Relaxed point defects in HfZr2N (Cmc21)

Each is one defect in a periodic cell, named by the atoms that it adds and removes. Nearby atoms may have rearranged, and its site needn't be the most stable one. Unless it was free, the lattice is the bulk crystal's, which may come from another functional.

One interstitial He atom (HeHf12N12Zr24), relaxed in r2SCAN with the lattice free:
49
Lattice="9.7199 0 0 0 -0.0355 10.4451 -4.86 -8.5084 -5.1933" pbc="T T T"
Zr -3.237 -7.512 -2.751
Zr -1.62 -4.72 -2.704
Zr 1.623 -4.725 -2.695
Zr 4.865 -4.72 -2.704
Zr -0.001 -7.513 -2.598
Zr 3.246 -7.513 -2.598
N 1.623 -2.824 -1.372
N 4.867 -2.822 -1.366
N 8.098 -2.822 -1.366
He -3.237 -7.591 -0.667
Zr 0 -3.784 -0.084
Zr 3.245 -3.784 -0.084
Zr 6.483 -3.812 -0.086
Hf 1.623 -6.581 0.024
Zr 1.623 -1.01 0.018
Zr 4.858 -0.995 0.028
Zr 8.107 -0.995 0.028
Hf -1.515 -6.517 0.051
Hf 4.761 -6.517 0.051
N -3.237 -5.762 1.204
N 0.026 -5.687 1.248
N 3.219 -5.687 1.248
Zr -1.623 -4.724 2.529
Zr 1.623 -4.737 2.535
Zr 4.869 -4.724 2.529
Zr -3.237 -7.543 2.626
Zr -0.001 -7.545 2.645
Zr 3.247 -7.545 2.645
Hf 0.009 -1.961 2.647
Hf 3.236 -1.961 2.647
Hf 6.483 -1.959 2.634
N 1.623 -2.849 3.85
N 4.863 -2.822 3.852
N 8.103 -2.822 3.852
Zr -0.007 -3.828 5.132
Zr 3.253 -3.828 5.132
Zr 6.483 -3.804 5.137
Hf -1.608 -6.578 5.219
Hf 1.623 -6.599 5.243
Hf 4.853 -6.578 5.219
Zr 1.623 -1.139 5.319
Zr 4.841 -1 5.256
Zr 8.124 -1 5.256
N -3.237 -5.709 6.423
N 0.006 -5.723 6.453
N 3.239 -5.723 6.453
Hf -0.002 -1.998 7.874
Hf 3.248 -1.998 7.874
Hf 6.483 -1.984 7.861

One interstitial C atom (CHf18N18Zr36), relaxed in r2SCAN with the lattice free:
73
Lattice="-9.7166 0 0 -4.8583 8.512 -0.0122 0 0.0225 -15.6323" pbc="T T T"
N -8.104 2.813 -14.431
N -4.866 2.822 -14.427
N -1.629 2.813 -14.431
Zr -9.725 3.783 -13.16
Zr -6.486 3.787 -13.147
Zr -3.247 3.787 -13.147
Zr -8.111 0.994 -13.025
Zr -4.866 0.984 -13.034
Zr -1.622 0.994 -13.025
Hf -4.866 6.548 -13.034
Hf -11.339 6.556 -13.033
Hf -8.11 6.556 -13.033
N -9.725 5.686 -11.836
N -6.488 5.687 -11.831
N -3.244 5.687 -11.831
Zr -11.345 4.723 -10.545
Zr -8.105 4.723 -10.545
Zr -4.866 4.72 -10.545
Zr -12.965 7.523 -10.451
Zr -6.485 7.523 -10.451
Hf -9.725 1.957 -10.43
Hf -6.485 1.954 -10.432
Hf -3.248 1.954 -10.432
Zr -9.725 7.52 -10.443
N -8.106 2.821 -9.221
N -4.866 2.823 -9.223
N -1.626 2.821 -9.221
Zr -9.725 3.8 -7.945
Zr -6.485 3.796 -7.943
Zr -3.248 3.796 -7.943
Zr -8.102 0.998 -7.83
Zr -4.866 1.001 -7.836
Zr -1.63 0.998 -7.83
Hf -11.346 6.57 -7.843
Hf -8.103 6.57 -7.843
Hf -4.866 6.569 -7.838
N -12.959 5.697 -6.632
N -9.725 5.714 -6.631
N -6.49 5.697 -6.632
Zr -11.345 4.741 -5.348
Zr -8.104 4.741 -5.348
Zr -4.866 4.734 -5.348
Zr -12.969 7.529 -5.25
Zr -6.48 7.529 -5.25
Hf -9.725 1.972 -5.231
Hf -6.482 1.968 -5.229
Hf -3.25 1.968 -5.229
Zr -9.725 7.536 -5.233
N -8.1 2.84 -4.029
N -4.866 2.84 -4.008
N -1.633 2.84 -4.029
Zr -9.725 3.787 -2.741
Zr -6.49 3.795 -2.734
Zr -3.242 3.795 -2.734
Zr -8.135 0.99 -2.647
Zr -4.866 0.994 -2.619
Zr -1.598 0.99 -2.647
Hf -11.33 6.556 -2.633
Hf -8.119 6.556 -2.633
Hf -4.866 6.623 -2.566
N -9.725 5.686 -1.409
N -6.477 5.702 -1.398
N -3.256 5.702 -1.398
C -4.866 8.499 -1.333
Zr -11.343 4.694 -0.133
Zr -8.107 4.694 -0.133
Zr -4.866 4.706 -0.103
Hf -9.725 1.905 -0.018
Hf -6.465 1.938 -0.007
Hf -3.268 1.938 -0.007
Zr -12.984 7.517 -0.012
Zr -9.725 7.506 -0.019
Zr -6.465 7.517 -0.012

One interstitial Al atom (AlHf18N18Zr36), relaxed in r2SCAN with the lattice free:
73
Lattice="-9.7329 0 0 -4.8664 8.5934 0.0148 0 -0.0269 -15.6721" pbc="T T T"
Zr -12.975 7.564 -15.656
Zr -6.489 7.564 -15.656
Hf -9.732 1.972 -15.623
Hf -6.478 1.959 -15.613
Hf -3.254 1.959 -15.613
N -8.107 2.82 -14.424
N -4.866 2.817 -14.402
N -1.624 2.82 -14.424
Zr -9.732 3.806 -13.146
Zr -6.493 3.794 -13.126
Zr -3.238 3.794 -13.126
Hf -11.358 6.582 -13.06
Hf -8.106 6.582 -13.06
Zr -8.113 0.979 -13.039
Zr -4.866 0.965 -13.044
Zr -1.618 0.979 -13.039
Hf -4.866 6.586 -13.038
N -12.978 5.724 -11.831
N -9.732 5.727 -11.843
N -6.486 5.724 -11.831
Zr -11.351 4.743 -10.557
Zr -8.113 4.743 -10.557
Hf -9.732 1.962 -10.45
Zr -4.866 4.765 -10.528
Zr -12.981 7.575 -10.477
Zr -9.732 7.573 -10.472
Zr -6.483 7.575 -10.477
Hf -6.479 1.964 -10.439
Hf -3.252 1.964 -10.439
N -8.099 2.828 -9.245
N -4.866 2.817 -9.217
N -1.632 2.828 -9.245
Zr -9.732 3.797 -7.97
Zr -8.094 1.022 -7.866
Zr -1.638 1.022 -7.866
Zr -6.473 3.801 -7.929
Zr -3.258 3.801 -7.929
Hf -11.329 6.55 -7.92
Hf -8.135 6.55 -7.92
Zr -4.866 0.955 -7.828
Hf -4.866 6.61 -7.839
N -12.982 5.738 -6.651
N -9.732 5.669 -6.678
N -6.482 5.738 -6.651
Zr -12.612 7.626 -5.466
Zr -6.853 7.626 -5.466
Hf -9.732 2.086 -5.26
Zr -11.357 4.763 -5.343
Zr -8.107 4.763 -5.343
Zr -4.866 4.837 -5.279
Zr -9.732 7.472 -5.263
Hf -6.5 2.022 -5.202
Hf -3.231 2.022 -5.202
Al -4.866 8.355 -4.05
N -4.866 2.835 -4.009
N -11.35 2.866 -3.998
N -8.114 2.866 -3.998
Zr -9.732 3.84 -2.708
Zr -6.475 3.801 -2.681
Zr -3.256 3.801 -2.681
Zr -4.866 0.981 -2.621
Hf -11.351 6.594 -2.614
Hf -8.113 6.594 -2.614
Zr -8.032 1.086 -2.511
Zr -1.699 1.086 -2.511
Hf -4.866 6.405 -2.435
N -9.732 5.748 -1.392
N -12.934 5.716 -1.333
N -6.531 5.716 -1.333
Zr -11.34 4.764 -0.08
Zr -8.125 4.764 -0.08
Zr -4.866 4.741 -0.021
Zr -9.732 7.604 -0.002

One interstitial Be atom (BeHf18N18Zr36), relaxed in r2SCAN with the lattice free:
73
Lattice="-9.7269 0 0 -4.8634 8.5493 0.0018 0 -0.0031 -15.6438" pbc="T T T"
Hf -9.703 1.985 -15.626
Hf -6.453 1.985 -15.631
Hf -3.226 1.985 -15.631
Zr -12.943 7.564 -15.637
Zr -6.463 7.564 -15.637
N -11.327 2.848 -14.431
N -8.079 2.848 -14.431
N -4.839 2.85 -14.421
Zr -9.703 3.824 -13.153
Zr -6.462 3.819 -13.142
Zr -3.216 3.819 -13.142
Hf -11.326 6.595 -13.052
Hf -8.08 6.595 -13.052
Zr -8.082 1.011 -13.049
Zr -4.839 1.006 -13.049
Zr -1.596 1.011 -13.049
Hf -4.839 6.599 -13.042
N -12.946 5.735 -11.833
N -9.703 5.735 -11.837
N -6.46 5.735 -11.833
Zr -11.321 4.756 -10.554
Zr -8.085 4.756 -10.554
Zr -4.839 4.765 -10.543
Zr -12.944 7.566 -10.455
Zr -9.703 7.568 -10.453
Zr -6.461 7.566 -10.455
Hf -9.703 1.978 -10.449
Hf -6.458 1.98 -10.447
Hf -3.221 1.98 -10.447
N -11.331 2.849 -9.243
N -8.075 2.849 -9.243
N -4.839 2.839 -9.231
Zr -9.703 3.817 -7.966
Zr -8.072 1.023 -7.873
Zr -1.607 1.023 -7.873
Zr -6.454 3.815 -7.947
Zr -3.225 3.815 -7.947
Hf -11.317 6.575 -7.867
Hf -8.088 6.575 -7.867
Zr -4.839 0.996 -7.836
Hf -4.839 6.607 -7.845
N -12.959 5.731 -6.64
N -9.703 5.696 -6.646
N -6.447 5.731 -6.64
Zr -11.326 4.752 -5.345
Zr -8.08 4.752 -5.345
Zr -4.839 4.766 -5.333
Zr -12.768 7.578 -5.323
Zr -6.637 7.578 -5.323
Hf -9.703 1.996 -5.247
Hf -6.47 1.997 -5.23
Hf -3.209 1.997 -5.23
Zr -9.703 7.51 -5.244
N -4.839 2.836 -4.032
N -11.321 2.852 -4.016
N -8.085 2.852 -4.016
Be -4.839 8.419 -3.93
Zr -9.703 3.815 -2.728
Zr -6.449 3.815 -2.718
Zr -3.23 3.815 -2.718
Zr -4.839 0.999 -2.634
Zr -8.014 1.059 -2.575
Zr -1.665 1.059 -2.575
Hf -4.839 6.473 -2.562
Hf -11.311 6.589 -2.611
Hf -8.095 6.589 -2.611
N -12.924 5.733 -1.384
N -9.703 5.727 -1.405
N -6.482 5.733 -1.384
Zr -11.315 4.756 -0.11
Zr -8.09 4.756 -0.11
Zr -4.839 4.752 -0.085
Zr -9.703 7.585 -0.017

One interstitial Cl atom (ClHf18N18Zr36), relaxed in r2SCAN with the lattice free:
73
Lattice="-9.7255 0 0 -4.8628 8.5535 0.031 0 -0.0562 -15.6654" pbc="T T T"
Hf -9.718 1.905 -15.607
Hf -6.486 1.905 -15.607
Hf -3.239 1.915 -15.645
N -8.102 2.77 -14.409
N -4.856 2.765 -14.423
N -1.623 2.765 -14.423
Zr -9.726 3.748 -13.133
Zr -6.478 3.748 -13.133
Zr -3.239 3.751 -13.142
Zr -8.102 0.929 -13.035
Zr -4.858 0.938 -13.028
Zr -1.621 0.938 -13.028
Hf -11.346 6.526 -13.043
Hf -8.102 6.525 -13.037
Hf -4.858 6.526 -13.043
N -12.965 5.66 -11.832
N -9.724 5.658 -11.828
N -6.48 5.658 -11.828
Zr -11.343 4.686 -10.549
Zr -8.102 4.69 -10.544
Zr -4.861 4.686 -10.549
Zr -9.721 7.503 -10.464
Zr -6.483 7.503 -10.464
Hf -9.723 1.907 -10.435
Hf -6.481 1.907 -10.435
Hf -3.239 1.909 -10.441
Zr -12.965 7.497 -10.449
N -8.102 2.764 -9.223
N -4.861 2.772 -9.231
N -1.618 2.772 -9.231
Zr -9.72 3.745 -7.937
Zr -6.485 3.745 -7.937
Zr -3.239 3.754 -7.946
Hf -11.357 6.523 -7.869
Hf -8.102 6.521 -7.851
Hf -4.847 6.523 -7.869
Zr -8.102 0.939 -7.825
Zr -4.866 0.957 -7.831
Zr -1.613 0.957 -7.831
N -9.734 5.647 -6.652
N -6.47 5.647 -6.652
N -3.239 5.672 -6.639
Zr -9.812 7.495 -5.361
Zr -6.392 7.495 -5.361
Hf -3.239 2.03 -5.268
Zr -11.35 4.714 -5.342
Zr -8.102 4.739 -5.326
Zr -4.854 4.714 -5.342
Hf -9.707 1.951 -5.214
Hf -6.497 1.951 -5.214
Zr -12.965 7.509 -5.233
N -8.102 2.818 -3.998
N -4.855 2.8 -3.995
N -1.624 2.8 -3.995
Cl -8.102 8.512 -3.913
Zr -9.717 3.79 -2.707
Zr -6.487 3.79 -2.707
Zr -3.239 3.807 -2.697
Zr -8.102 0.993 -2.584
Hf -11.352 6.564 -2.598
Hf -4.852 6.564 -2.598
Zr -4.947 1.041 -2.494
Zr -1.532 1.041 -2.494
Hf -8.102 6.5 -2.503
N -12.965 5.704 -1.392
N -9.735 5.679 -1.358
N -6.47 5.679 -1.358
Zr -11.346 4.73 -0.091
Zr -8.102 4.719 -0.067
Zr -4.858 4.73 -0.091
Zr -12.965 7.547 0.01
Zr -9.73 7.545 0.008
Zr -6.475 7.545 0.008

One interstitial F atom (FHf18N18Zr36), relaxed in r2SCAN with the lattice free:
73
Lattice="-9.7123 0 0 -4.8561 8.5225 0.0176 0 -0.0318 -15.6174" pbc="T T T"
Hf -6.472 1.922 -15.589
Hf -3.239 1.922 -15.589
N -8.097 2.785 -14.394
N -4.855 2.789 -14.384
N -1.614 2.785 -14.394
Zr -9.711 3.768 -13.112
Zr -6.476 3.765 -13.106
Zr -3.234 3.765 -13.106
Zr -8.096 0.966 -12.996
Zr -4.855 0.958 -13.002
Zr -1.614 0.966 -12.996
Hf -11.33 6.539 -13.012
Hf -8.093 6.539 -13.012
Hf -4.855 6.539 -13.011
N -12.949 5.672 -11.798
N -9.711 5.672 -11.799
N -6.474 5.672 -11.798
Zr -11.332 4.702 -10.517
Zr -8.091 4.702 -10.517
Zr -4.855 4.705 -10.514
Hf -9.711 1.93 -10.408
Hf -6.475 1.929 -10.403
Hf -3.236 1.929 -10.403
Zr -12.95 7.508 -10.423
Zr -9.711 7.502 -10.414
Zr -6.473 7.508 -10.423
N -8.093 2.793 -9.195
N -4.855 2.791 -9.193
N -1.617 2.793 -9.195
Zr -9.711 3.774 -7.911
Zr -6.472 3.771 -7.905
Zr -3.239 3.771 -7.905
Zr -8.092 0.975 -7.789
Zr -4.855 0.968 -7.805
Zr -1.618 0.975 -7.789
Hf -11.324 6.546 -7.818
Hf -8.099 6.546 -7.818
Hf -4.855 6.542 -7.813
N -12.942 5.675 -6.6
N -9.711 5.684 -6.603
N -6.481 5.675 -6.6
Zr -11.323 4.711 -5.316
Zr -8.1 4.711 -5.316
Zr -4.855 4.738 -5.298
Zr -12.92 7.498 -5.259
Zr -6.503 7.498 -5.259
Hf -6.461 1.946 -5.206
Hf -3.25 1.946 -5.206
Hf -9.711 1.988 -5.248
Zr -9.711 7.513 -5.208
F -9.711 0.073 -3.957
N -8.103 2.776 -3.982
N -4.855 2.812 -3.985
N -1.608 2.776 -3.982
Zr -9.711 3.794 -2.694
Zr -6.475 3.772 -2.697
Zr -3.236 3.772 -2.697
Zr -4.855 0.991 -2.58
Hf -4.855 6.538 -2.57
Hf -11.339 6.553 -2.605
Hf -8.084 6.553 -2.605
Zr -8.041 0.999 -2.534
Zr -1.669 0.999 -2.534
N -9.711 5.698 -1.392
N -6.466 5.676 -1.381
N -3.245 5.676 -1.381
Zr -11.331 4.727 -0.101
Zr -8.092 4.727 -0.101
Zr -4.855 4.72 -0.088
Hf -9.711 1.963 -0.009
Zr -12.948 7.532 -0.011
Zr -9.711 7.525 -0.002
Zr -6.475 7.532 -0.011

One interstitial B atom (BHf18N18Zr36), relaxed in r2SCAN with the lattice free:
73
Lattice="-9.7179 0 0 -4.859 8.5299 -0.022 0 0.0402 -15.6461" pbc="T T T"
Zr -12.955 7.56 -15.66
Hf -9.691 1.97 -15.645
Hf -6.5 1.97 -15.645
Zr -9.719 7.524 -15.618
Zr -6.472 7.524 -15.618
N -8.096 2.832 -14.434
N -4.868 2.814 -14.434
N -1.605 2.814 -14.434
Zr -3.237 3.793 -13.151
Zr -9.711 3.798 -13.149
Zr -6.48 3.798 -13.149
Zr -8.096 0.982 -13.037
Zr -4.853 0.999 -13.02
Zr -1.62 0.999 -13.02
Hf -11.344 6.564 -13.03
Hf -8.096 6.559 -13.018
Hf -4.848 6.564 -13.03
N -9.721 5.699 -11.826
N -6.471 5.699 -11.826
N -3.237 5.696 -11.83
Zr -11.334 4.735 -10.54
Zr -8.096 4.728 -10.546
Zr -4.857 4.735 -10.54
Zr -9.716 7.541 -10.453
Zr -6.476 7.541 -10.453
Hf -9.717 1.962 -10.435
Hf -6.475 1.962 -10.435
Hf -3.237 1.963 -10.431
Zr -12.955 7.538 -10.443
N -8.096 2.828 -9.222
N -4.856 2.827 -9.22
N -1.618 2.827 -9.22
Zr -9.713 3.805 -7.943
Zr -6.478 3.805 -7.943
Zr -3.237 3.808 -7.945
Zr -8.096 1.001 -7.837
Zr -4.859 1.001 -7.835
Zr -1.614 1.001 -7.835
Hf -11.335 6.584 -7.842
Hf -8.096 6.579 -7.84
Hf -4.856 6.584 -7.842
N -12.955 5.727 -6.628
N -9.721 5.712 -6.634
N -6.471 5.712 -6.634
Zr -8.096 4.746 -5.352
Zr -11.333 4.757 -5.346
Zr -4.858 4.757 -5.346
Zr -9.712 7.545 -5.262
Zr -6.479 7.545 -5.262
Hf -9.712 1.983 -5.24
Hf -6.479 1.983 -5.24
Hf -3.237 1.981 -5.24
Zr -12.955 7.552 -5.222
N -8.096 2.849 -4.013
N -11.334 2.856 -4.039
N -4.858 2.856 -4.039
Zr -3.237 3.817 -2.753
Zr -4.872 1.005 -2.685
Zr -1.601 1.005 -2.685
Zr -9.72 3.797 -2.73
Zr -6.472 3.797 -2.73
Zr -8.096 1.009 -2.619
Hf -11.338 6.57 -2.615
Hf -8.096 6.58 -2.586
Hf -4.854 6.57 -2.615
N -12.955 5.701 -1.409
N -9.709 5.692 -1.394
N -6.482 5.692 -1.394
B -3.237 0.019 -1.289
Zr -11.344 4.696 -0.12
Zr -8.096 4.703 -0.099
Zr -4.847 4.696 -0.119
Hf -3.237 1.971 -0.005

One interstitial O atom (Hf18N18OZr36), relaxed in r2SCAN with the lattice free:
73
Lattice="-9.7112 0 0 -4.8556 8.5049 0.013 0 -0.0235 -15.6059" pbc="T T T"
Hf -6.472 1.927 -15.594
Hf -3.237 1.927 -15.594
N -8.094 2.794 -14.393
N -4.855 2.796 -14.391
N -1.616 2.794 -14.393
Zr -9.71 3.766 -13.108
Zr -6.474 3.766 -13.108
Zr -3.235 3.766 -13.108
Zr -8.094 0.97 -13.002
Zr -4.855 0.967 -13.002
Zr -1.616 0.97 -13.002
Hf -11.328 6.536 -13.001
Hf -8.093 6.536 -13.001
Hf -4.855 6.534 -13.004
N -12.948 5.667 -11.791
N -9.71 5.666 -11.792
N -6.473 5.667 -11.791
Zr -11.331 4.697 -10.51
Zr -8.09 4.697 -10.51
Zr -4.855 4.697 -10.511
Hf -9.71 1.927 -10.4
Hf -6.476 1.928 -10.402
Hf -3.233 1.928 -10.402
Zr -12.946 7.496 -10.405
Zr -9.71 7.491 -10.405
Zr -6.475 7.496 -10.405
N -8.091 2.795 -9.19
N -4.855 2.787 -9.193
N -1.618 2.795 -9.19
Zr -9.71 3.76 -7.902
Zr -6.47 3.767 -7.908
Zr -3.24 3.767 -7.908
Zr -8.098 0.974 -7.789
Zr -4.855 0.962 -7.804
Zr -1.612 0.974 -7.789
Hf -11.322 6.537 -7.801
Hf -8.098 6.537 -7.801
Hf -4.855 6.53 -7.803
N -12.939 5.671 -6.59
N -9.71 5.666 -6.586
N -6.482 5.671 -6.59
Zr -11.327 4.697 -5.314
Zr -8.093 4.697 -5.314
Zr -4.855 4.726 -5.296
Hf -9.71 1.887 -5.157
Hf -6.458 1.939 -5.212
Hf -3.252 1.939 -5.212
Zr -12.971 7.502 -5.22
Zr -9.71 7.505 -5.197
Zr -6.45 7.502 -5.22
N -8.099 2.784 -3.976
N -4.855 2.809 -3.984
N -1.611 2.784 -3.976
O -9.71 0.028 -3.932
Zr -9.71 3.788 -2.688
Zr -6.476 3.779 -2.708
Zr -3.233 3.779 -2.708
Zr -8.094 0.969 -2.588
Zr -4.855 0.99 -2.586
Zr -1.616 0.969 -2.588
Hf -11.331 6.548 -2.603
Hf -8.089 6.548 -2.603
Hf -4.855 6.6 -2.597
N -9.71 5.692 -1.389
N -6.461 5.679 -1.389
N -3.249 5.679 -1.389
Zr -11.332 4.724 -0.104
Zr -8.088 4.724 -0.104
Zr -4.855 4.722 -0.11
Hf -9.71 1.96 -0.014
Zr -12.948 7.52 -0.005
Zr -9.71 7.513 0.002
Zr -6.472 7.52 -0.005

One interstitial Co atom (CoHf18N18Zr36), relaxed in r2SCAN with the lattice free:
73
Lattice="-9.7133 0 0 -4.8567 8.5739 -0.0145 0 0.0266 -15.6457" pbc="T T T"
Hf -9.713 1.999 -15.624
Hf -6.471 1.997 -15.621
Hf -3.241 1.997 -15.621
Zr -12.941 7.592 -15.642
Zr -6.484 7.592 -15.642
N -8.093 2.859 -14.426
N -4.856 2.859 -14.413
N -1.619 2.859 -14.426
Zr -4.856 1.005 -13.052
Zr -9.713 3.833 -13.143
Zr -6.477 3.832 -13.132
Zr -3.234 3.832 -13.132
Hf -11.33 6.61 -13.055
Hf -8.095 6.61 -13.055
Zr -8.094 1.012 -13.047
Zr -1.618 1.012 -13.047
Hf -4.856 6.62 -13.035
N -12.952 5.757 -11.83
N -9.713 5.757 -11.834
N -6.473 5.757 -11.83
Zr -11.329 4.782 -10.551
Zr -8.096 4.782 -10.551
Zr -4.856 4.791 -10.531
Zr -12.946 7.602 -10.463
Zr -9.713 7.594 -10.451
Zr -6.479 7.602 -10.463
Hf -9.713 1.999 -10.443
Hf -6.473 2.001 -10.443
Hf -3.238 2.001 -10.443
N -8.088 2.871 -9.241
N -4.856 2.859 -9.231
N -1.623 2.871 -9.241
Zr -8.074 1.034 -7.872
Zr -4.856 1.003 -7.857
Zr -1.638 1.034 -7.872
Zr -9.713 3.83 -7.947
Zr -6.467 3.834 -7.94
Zr -3.245 3.834 -7.94
Hf -11.324 6.59 -7.871
Hf -8.102 6.59 -7.871
Hf -4.856 6.619 -7.869
N -9.713 5.732 -6.638
N -6.454 5.758 -6.638
N -3.258 5.758 -6.638
Zr -12.816 7.674 -5.38
Zr -6.609 7.674 -5.38
Zr -11.341 4.775 -5.339
Zr -8.084 4.775 -5.339
Zr -4.856 4.819 -5.288
Zr -9.713 7.556 -5.254
Hf -9.713 1.961 -5.226
Hf -6.468 2.034 -5.247
Hf -3.243 2.034 -5.247
N -8.093 2.848 -4.015
N -4.856 2.841 -4.014
N -1.618 2.848 -4.015
Co -4.856 8.341 -3.859
Zr -4.856 0.978 -2.655
Zr -9.713 3.833 -2.731
Zr -6.468 3.786 -2.699
Zr -3.244 3.786 -2.699
Zr -8.035 1.036 -2.589
Zr -1.676 1.036 -2.589
Hf -11.326 6.583 -2.635
Hf -8.099 6.583 -2.635
Hf -4.856 6.409 -2.492
N -12.902 5.705 -1.359
N -9.713 5.736 -1.417
N -6.523 5.705 -1.359
Zr -4.856 4.735 -0.051
Zr -11.316 4.75 -0.1
Zr -8.109 4.75 -0.1
Zr -9.713 7.584 -0.019

One interstitial Zn atom (Hf18N18ZnZr36), relaxed in r2SCAN with the lattice free:
73
Lattice="-9.7349 0 0 -4.8674 8.5783 0.0064 0 -0.0115 -15.6707" pbc="T T T"
Zr -12.976 7.564 -15.661
Zr -6.493 7.564 -15.661
Hf -9.734 1.973 -15.634
Hf -6.481 1.964 -15.619
Hf -3.253 1.964 -15.619
N -8.111 2.826 -14.429
N -4.867 2.825 -14.407
N -1.623 2.826 -14.429
Zr -9.734 3.811 -13.154
Zr -6.494 3.803 -13.134
Zr -3.239 3.803 -13.134
Hf -11.359 6.586 -13.064
Hf -8.109 6.586 -13.064
Zr -8.114 0.992 -13.039
Zr -4.867 0.977 -13.048
Zr -1.619 0.992 -13.039
Hf -4.867 6.592 -13.041
N -12.981 5.728 -11.837
N -9.734 5.731 -11.848
N -6.488 5.728 -11.837
Zr -11.353 4.748 -10.562
Zr -8.115 4.748 -10.562
Hf -9.734 1.972 -10.454
Zr -4.867 4.769 -10.535
Zr -12.982 7.575 -10.481
Zr -9.734 7.574 -10.47
Zr -6.486 7.575 -10.481
Hf -6.482 1.972 -10.443
Hf -3.252 1.972 -10.443
N -8.102 2.838 -9.248
N -4.867 2.829 -9.223
N -1.632 2.838 -9.248
Zr -9.734 3.809 -7.973
Zr -8.096 1.03 -7.867
Zr -1.638 1.03 -7.867
Zr -6.477 3.812 -7.938
Zr -3.257 3.812 -7.938
Hf -11.336 6.562 -7.91
Hf -8.133 6.562 -7.91
Zr -4.867 0.971 -7.837
Hf -4.867 6.617 -7.839
N -9.734 5.682 -6.674
N -12.985 5.739 -6.647
N -6.483 5.739 -6.647
Zr -12.669 7.615 -5.438
Zr -6.799 7.615 -5.438
Hf -9.734 2.045 -5.271
Zr -11.358 4.758 -5.349
Zr -8.11 4.758 -5.349
Zr -4.867 4.821 -5.29
Zr -9.734 7.482 -5.252
Hf -6.496 2.02 -5.219
Hf -3.237 2.02 -5.219
N -11.35 2.848 -4.011
N -8.118 2.848 -4.011
N -4.867 2.834 -4.014
Zn -4.867 8.317 -4.005
Zr -9.734 3.827 -2.72
Zr -6.478 3.795 -2.693
Zr -3.255 3.795 -2.693
Zr -4.867 0.986 -2.624
Hf -11.353 6.586 -2.613
Hf -8.115 6.586 -2.613
Zr -8.031 1.083 -2.52
Zr -1.702 1.083 -2.52
Hf -4.867 6.408 -2.447
N -9.734 5.735 -1.398
N -12.943 5.703 -1.342
N -6.525 5.703 -1.342
Zr -11.342 4.75 -0.09
Zr -8.126 4.75 -0.09
Zr -4.867 4.728 -0.029
Zr -9.734 7.587 -0.006
